Relaxed point defects in Ca5Zn3Ge4O16 (P-1)

Each is one defect in a periodic cell, named by the atoms that it adds and removes. Nearby atoms may have rearranged, and its site needn't be the most stable one. Unless it was free, the lattice is the bulk crystal's, which may come from another functional.

Co in place of one Ca atom (Ca19CoGe16O64Zn12, charge +2, atomic moments summing to 1 μB), loosely relaxed in HSE06:
112
Lattice="-10.0941 -0.0172 6.4269 10.1793 0.1355 6.5597 0.0424 11.2403 -6.3907" pbc="T T T"
O 1.188 10.613 -4.983
Zn 0.021 11.199 -3.169
O -1.246 9.517 -3.025
O -3.854 10.244 -1.702
Ge -2.103 10.264 -1.658
O 1.23 10.281 -1.71
Ge 2.977 10.294 -1.668
Ge -0.377 4.736 -1.588
O 1.375 4.746 -1.569
O -1.279 6.286 -1.58
Ca 0.112 8.117 -1.577
O 6.44 10.307 -1.457
O -1.156 3.971 -0.184
O -6.451 9.494 -0.191
O -1.397 9.515 -0.213
O 3.672 9.528 -0.232
Zn -2.493 5.686 0.025
O 1.167 1.521 0.128
Zn 2.583 5.684 0.061
Ca -4.93 11.247 0.08
Ca 0.087 11.298 0.1
O -3.833 7.376 0.258
O 1.236 7.357 0.291
O 6.336 7.421 0.318
O -1.052 0.794 1.406
Ge -2.856 0.894 1.589
Ge 2.067 0.945 1.605
Ca -5.039 3.13 1.642
O -3.7 5.012 1.62
O -6.343 6.512 1.645
Ge -4.59 6.57 1.647
Ca -7.476 8.603 1.62
Ca -0.109 3.194 1.665
Ca 5.031 3.213 1.71
O 1.338 4.997 1.661
O 6.416 5.071 1.7
O -1.284 6.582 1.689
Ge 0.468 6.568 1.684
O 3.785 6.603 1.696
Ge 5.539 6.636 1.704
Ca -2.373 8.726 1.73
Ca 2.669 8.74 1.706
Ca 7.768 8.76 1.788
O -3.598 10.691 1.888
O 1.475 10.726 1.897
O 6.526 10.705 1.852
O -3.541 1.718 2.99
O 1.25 1.671 2.983
O -8.883 7.255 3.017
O -3.798 7.317 3.059
O 1.263 7.331 3.086
O 6.307 7.402 3.115
O 6.408 1.791 3.223
Zn -7.515 5.618 3.246
Zn -2.474 5.667 3.28
Zn 2.61 5.688 3.311
Zn 7.65 5.737 3.345
Zn -4.958 11.289 3.312
O -6.273 9.565 3.368
Zn 5.178 11.364 3.379
O -6.171 3.954 3.476
O -1.128 4.024 3.506
O 3.934 4.037 3.532
O 9.018 4.099 3.574
O 3.678 9.639 3.601
O -1.114 9.683 3.607
O -6.389 0.649 4.739
O -1.34 0.63 4.692
O 3.734 0.662 4.701
Ca -7.631 2.595 4.8
Ca -2.534 2.614 4.886
Ca 2.508 2.628 4.861
Ge -5.404 4.719 4.887
O -3.649 4.753 4.896
Ge -0.332 4.787 4.907
O 1.419 4.772 4.902
Ge 4.727 4.785 4.944
O 6.479 4.842 4.945
O -6.28 6.284 4.891
O -1.203 6.357 4.93
Ca -4.895 8.142 4.88
Ca 0.242 8.161 4.926
Ca 5.176 8.224 4.948
Ca 7.611 2.749 4.971
O 3.835 6.342 4.971
Ge -1.933 10.409 4.984
Ge 2.992 10.461 5.003
O 1.188 10.562 5.183
O -6.201 3.933 6.273
O -1.101 3.997 6.3
O 3.968 3.98 6.333
Co -10.088 -0.018 6.425
Ca 5.065 0.107 6.511
Zn -2.447 5.67 6.53
O -1.031 9.838 6.462
Zn 2.629 5.668 6.566
O -3.538 1.826 6.823
O 1.532 1.838 6.803
O 6.587 1.86 6.781
O 1.291 7.383 6.774
O -6.306 1.047 8.047
Ge 2.239 1.092 8.248
Ca 0.022 3.236 8.168
O 1.415 5.067 8.172
O -1.239 6.608 8.16
Ge 0.514 6.617 8.178
Ge -2.843 1.059 8.259
O -1.096 1.072 8.3
O 3.989 1.111 8.293
O 1.381 1.837 9.616
Zn 0.115 0.153 9.759
O -1.053 0.74 11.574

Co in place of one Ca atom (Ca19CoGe16O64Zn12, charge +1), loosely relaxed in HSE06:
112
Lattice="-10.0941 -0.0172 6.4269 10.1793 0.1355 6.5597 0.0424 11.2403 -6.3907" pbc="T T T"
O 1.203 10.617 -4.944
Zn 0.012 11.193 -3.218
O -1.255 9.486 -3.013
O -3.848 10.237 -1.686
Ge -2.099 10.253 -1.652
O 1.226 10.279 -1.702
Ge 2.973 10.295 -1.666
Ge -0.382 4.739 -1.587
O 1.371 4.754 -1.568
O -1.281 6.29 -1.581
Ca 0.113 8.122 -1.577
O 6.43 10.319 -1.474
O -1.162 3.979 -0.182
O -6.445 9.484 -0.212
O -1.391 9.51 -0.203
O 3.67 9.526 -0.228
Zn -2.497 5.679 0.026
O 1.188 1.563 0.145
Zn 2.578 5.685 0.065
Ca -4.947 11.25 0.077
O -3.836 7.369 0.254
O 1.231 7.361 0.297
O 6.331 7.419 0.312
O -1.072 0.828 1.455
Ge -2.848 0.911 1.614
Ge 2.062 0.949 1.599
Ca -5.048 3.123 1.647
Ca -0.094 3.15 1.647
O -3.71 5.012 1.622
O -6.351 6.522 1.644
Ge -4.599 6.571 1.644
Ca -7.5 8.644 1.61
Ca 5.022 3.202 1.712
O 1.339 5.002 1.663
O 6.412 5.068 1.691
O -1.288 6.581 1.688
Ge 0.464 6.569 1.691
O 3.784 6.608 1.698
Ge 5.54 6.636 1.702
Ca -2.372 8.734 1.744
Ca 2.663 8.753 1.713
Ca 7.779 8.78 1.762
O -3.602 10.696 1.878
O 1.469 10.74 1.902
O 6.522 10.718 1.867
O -3.582 1.721 3.01
O 1.275 1.694 2.996
O -8.885 7.253 3.017
O -3.806 7.314 3.057
O 1.256 7.333 3.093
O 6.312 7.395 3.112
Zn -5.045 -0.008 3.211
O 6.404 1.803 3.212
Zn -7.519 5.618 3.244
Zn -2.475 5.664 3.275
Zn 2.606 5.693 3.314
Zn 7.65 5.738 3.345
Zn -4.961 11.29 3.314
O -6.274 9.554 3.378
O -6.182 3.961 3.478
O -1.126 4.023 3.496
O 3.935 4.043 3.532
O 9.016 4.103 3.573
O 3.711 9.635 3.579
O -1.146 9.662 3.593
O -6.39 0.638 4.724
O -1.339 0.618 4.689
O 3.733 0.66 4.714
Ca -7.65 2.574 4.832
Ca 2.502 2.621 4.845
Ca -2.532 2.604 4.876
Ge -5.408 4.722 4.888
O -3.653 4.75 4.891
Ge -0.334 4.788 4.898
O 1.418 4.775 4.9
Ge 4.729 4.786 4.945
O 6.481 4.837 4.945
O -6.281 6.289 4.897
O -1.208 6.355 4.926
Ca -4.892 8.156 4.877
Ca 0.224 8.207 4.943
Ca 5.178 8.236 4.942
Ca 7.628 2.715 4.979
O 3.84 6.345 4.967
Ge -1.927 10.408 4.992
Ge 2.98 10.445 4.976
O 1.204 10.528 5.133
O -6.2 3.939 6.276
O -1.101 3.996 6.292
O 3.964 3.989 6.334
O -1.062 9.787 6.448
Ca 0.044 0.058 6.49
Ca 5.078 0.105 6.514
Zn -2.447 5.672 6.523
Zn 2.626 5.678 6.563
Co 0.125 11.355 6.587
O -3.54 1.831 6.818
O 1.521 1.847 6.793
O 6.577 1.872 6.803
O 1.292 7.378 6.772
O -6.296 1.039 8.064
Ge 2.23 1.104 8.242
Ca 0.016 3.235 8.166
O 1.411 5.066 8.17
O -1.24 6.603 8.157
Ge 0.513 6.617 8.176
Ge -2.843 1.062 8.255
O -1.096 1.078 8.292
O 3.979 1.12 8.277
O 1.386 1.872 9.602
Zn 0.119 0.164 9.809
O -1.076 0.746 11.528

Co in place of one Ca atom (Ca19CoGe16O64Zn12, atomic moments summing to 2.9 μB), relaxed in HSE06:
112
Lattice="-10.0941 -0.0172 6.4269 10.1793 0.1355 6.5597 0.0424 11.2403 -6.3907" pbc="T T T"
O 1.331 10.633 -4.767
Zn 0.033 11.214 -3.216
O -1.25 9.48 -3.017
O -3.837 10.226 -1.664
Ge -2.091 10.248 -1.656
O 1.229 10.266 -1.657
Ge -0.381 4.733 -1.582
O 1.371 4.752 -1.57
O -1.276 6.288 -1.579
Ca 0.122 8.123 -1.581
Ge 2.975 10.29 -1.649
O 6.364 10.314 -1.54
O -6.433 9.459 -0.252
O -1.161 3.97 -0.181
O -1.373 9.493 -0.215
O 3.69 9.518 -0.217
Zn -2.492 5.656 0.03
Zn 2.575 5.676 0.067
Ca -4.968 11.257 0.071
O 1.336 1.715 0.243
O -3.829 7.343 0.251
O 1.235 7.362 0.296
O 6.321 7.408 0.311
O -1.118 0.919 1.587
O -3.711 4.998 1.63
O -6.355 6.522 1.642
Ge -4.603 6.556 1.642
Ca -7.489 8.675 1.614
Ge -2.871 0.957 1.677
Ge 2.11 0.988 1.669
Ca -5.078 3.126 1.653
Ca -0.055 3.136 1.652
Ca 5.02 3.201 1.718
O 1.348 5.014 1.67
O 6.418 5.062 1.691
O -1.287 6.574 1.684
Ge 0.465 6.575 1.69
O 3.784 6.604 1.704
Ge 5.539 6.626 1.702
Ca -2.373 8.734 1.717
Ca 2.67 8.759 1.707
Ca 7.775 8.797 1.735
O -3.597 10.699 1.85
O 1.473 10.74 1.886
O 6.524 10.743 1.887
O -8.881 7.257 3.01
O -3.806 7.308 3.045
O -3.672 1.735 3.061
O 1.309 1.744 3.065
O 1.258 7.341 3.09
O 6.323 7.383 3.107
O 6.399 1.821 3.186
Zn -7.526 5.62 3.243
Zn -2.472 5.658 3.274
Zn 2.602 5.699 3.315
Zn 7.657 5.736 3.346
O -6.269 9.537 3.404
O -6.193 3.974 3.482
O -1.127 4.016 3.5
O 3.936 4.048 3.544
O -1.179 9.612 3.525
O 3.802 9.621 3.528
O 9.011 4.1 3.579
O -6.394 0.614 4.703
O -1.343 0.616 4.703
O 3.727 0.658 4.74
Ca -7.644 2.56 4.854
Ca -2.54 2.597 4.882
Ca 2.504 2.623 4.872
Ge -5.407 4.731 4.887
O -3.653 4.753 4.885
Ge -0.334 4.782 4.9
O 1.418 4.783 4.905
Ge 4.733 4.802 4.947
O 6.485 4.835 4.948
O -6.287 6.294 4.898
O -1.218 6.343 4.92
Ca -4.89 8.156 4.871
Ca 0.186 8.221 4.938
Ca 5.208 8.231 4.936
Ge -1.979 10.368 4.92
Ge 3.001 10.4 4.912
Ca 7.619 2.682 4.976
O 3.842 6.359 4.959
O 1.248 10.438 5.003
O -6.19 3.949 6.278
O -1.104 3.994 6.294
O 3.96 4.014 6.338
O -1.205 9.641 6.347
Ca 0.044 0.058 6.49
Ca 5.098 0.1 6.518
Zn -2.444 5.68 6.522
Zn 2.622 5.701 6.559
O -3.559 1.839 6.807
O 1.503 1.864 6.805
O 6.563 1.898 6.841
O 1.291 7.387 6.772
O -6.234 1.042 8.13
Ge -2.845 1.067 8.238
O -1.1 1.09 8.246
Ge 2.22 1.109 8.245
Ca 0.009 3.233 8.171
O 1.406 5.069 8.168
O -1.241 6.605 8.159
Ge 0.512 6.623 8.172
O 3.967 1.131 8.253
O 1.38 1.877 9.606
Zn -5.003 0.049 9.704
Zn 0.097 0.143 9.805
Zn 5.133 0.126 9.77
O -1.2 0.723 11.357
Co 0.087 0.117 12.983

Co in place of one Ca atom (Ca19CoGe16O64Zn12, charge -1, atomic moments summing to 2.5 μB), relaxed in HSE06:
112
Lattice="-10.0941 -0.0172 6.4269 10.1793 0.1355 6.5597 0.0424 11.2403 -6.3907" pbc="T T T"
O 1.322 10.642 -4.785
Zn 0.033 11.22 -3.215
O -1.25 9.482 -3.018
O -3.841 10.225 -1.663
Ge -2.092 10.247 -1.655
O 1.227 10.263 -1.656
Ge -0.376 4.724 -1.582
O 1.38 4.753 -1.57
O -1.27 6.28 -1.581
Ca 0.121 8.119 -1.581
Ge 2.974 10.285 -1.645
O 6.358 10.325 -1.556
O -1.159 3.959 -0.181
O -6.43 9.455 -0.249
O -1.37 9.489 -0.217
O 3.693 9.515 -0.213
Zn -2.493 5.651 0.029
Zn 2.575 5.67 0.07
Ca -4.97 11.258 0.072
Ca 0.086 11.298 0.1
O 1.35 1.735 0.245
O -3.829 7.353 0.25
O 1.234 7.372 0.295
O 6.318 7.417 0.312
O -1.113 0.926 1.592
O -3.719 5.003 1.63
O -6.361 6.524 1.639
Ge -4.606 6.565 1.64
Ca -7.493 8.672 1.611
Ge -2.869 0.964 1.676
Ge 2.114 0.995 1.671
Ca -5.078 3.133 1.653
Ca -0.049 3.141 1.651
Ca 5.026 3.203 1.718
O 1.342 5.017 1.672
O 6.411 5.066 1.694
O -1.295 6.571 1.68
Ge 0.461 6.583 1.69
O 3.773 6.6 1.703
Ge 5.531 6.631 1.702
Ca -2.376 8.729 1.71
Ca 2.67 8.754 1.708
Ca 7.767 8.791 1.741
O -3.59 10.699 1.842
O 1.478 10.739 1.881
O 6.529 10.747 1.886
O -8.882 7.269 3.01
O -3.806 7.319 3.045
O -3.675 1.739 3.06
O 1.314 1.74 3.073
O 1.256 7.351 3.091
O 6.322 7.391 3.107
O 6.406 1.826 3.187
Zn -7.525 5.624 3.245
Zn -2.469 5.659 3.273
Zn 2.599 5.698 3.316
Zn 7.656 5.732 3.344
O -6.276 9.53 3.403
O -6.191 3.966 3.482
O -1.125 4.005 3.499
O 3.937 4.039 3.544
O -1.183 9.616 3.517
O 3.805 9.617 3.53
O 9.012 4.087 3.58
O -6.399 0.609 4.704
O -1.347 0.617 4.709
O 3.721 0.657 4.748
Ca -7.637 2.565 4.849
Ca -2.539 2.603 4.882
Ca 2.506 2.628 4.88
Ge -5.4 4.727 4.886
O -3.643 4.757 4.886
Ge -0.331 4.774 4.899
O 1.425 4.786 4.909
Ge 4.736 4.794 4.948
O -6.281 6.291 4.895
O -1.211 6.34 4.917
Ca -4.895 8.154 4.871
Ca 0.179 8.216 4.939
Ca 5.209 8.224 4.936
Ge -1.984 10.362 4.919
Ge 2.999 10.392 4.914
Ca 7.623 2.684 4.978
O 6.492 4.833 4.95
O 3.849 6.355 4.959
O 1.242 10.43 4.998
O -6.187 3.941 6.276
O -1.103 3.985 6.295
O 3.96 4.005 6.339
O -1.22 9.622 6.345
Ca 5.1 0.099 6.518
Zn -2.444 5.686 6.52
Zn 2.623 5.706 6.56
O -3.562 1.84 6.803
O 1.5 1.868 6.807
O 6.56 1.901 6.839
O 1.289 7.398 6.771
O -6.227 1.032 8.146
Ge -2.844 1.07 8.235
O -1.096 1.092 8.246
Ge 2.222 1.11 8.245
Ca 0.01 3.237 8.171
O 1.4 5.076 8.17
O -1.25 6.604 8.159
Ge 0.506 6.633 8.171
O 3.971 1.132 8.253
O 1.38 1.874 9.608
Zn -5.003 0.05 9.703
Zn 0.098 0.136 9.805
Zn 5.134 0.126 9.77
O -1.191 0.715 11.374
Co 0.086 0.118 12.983
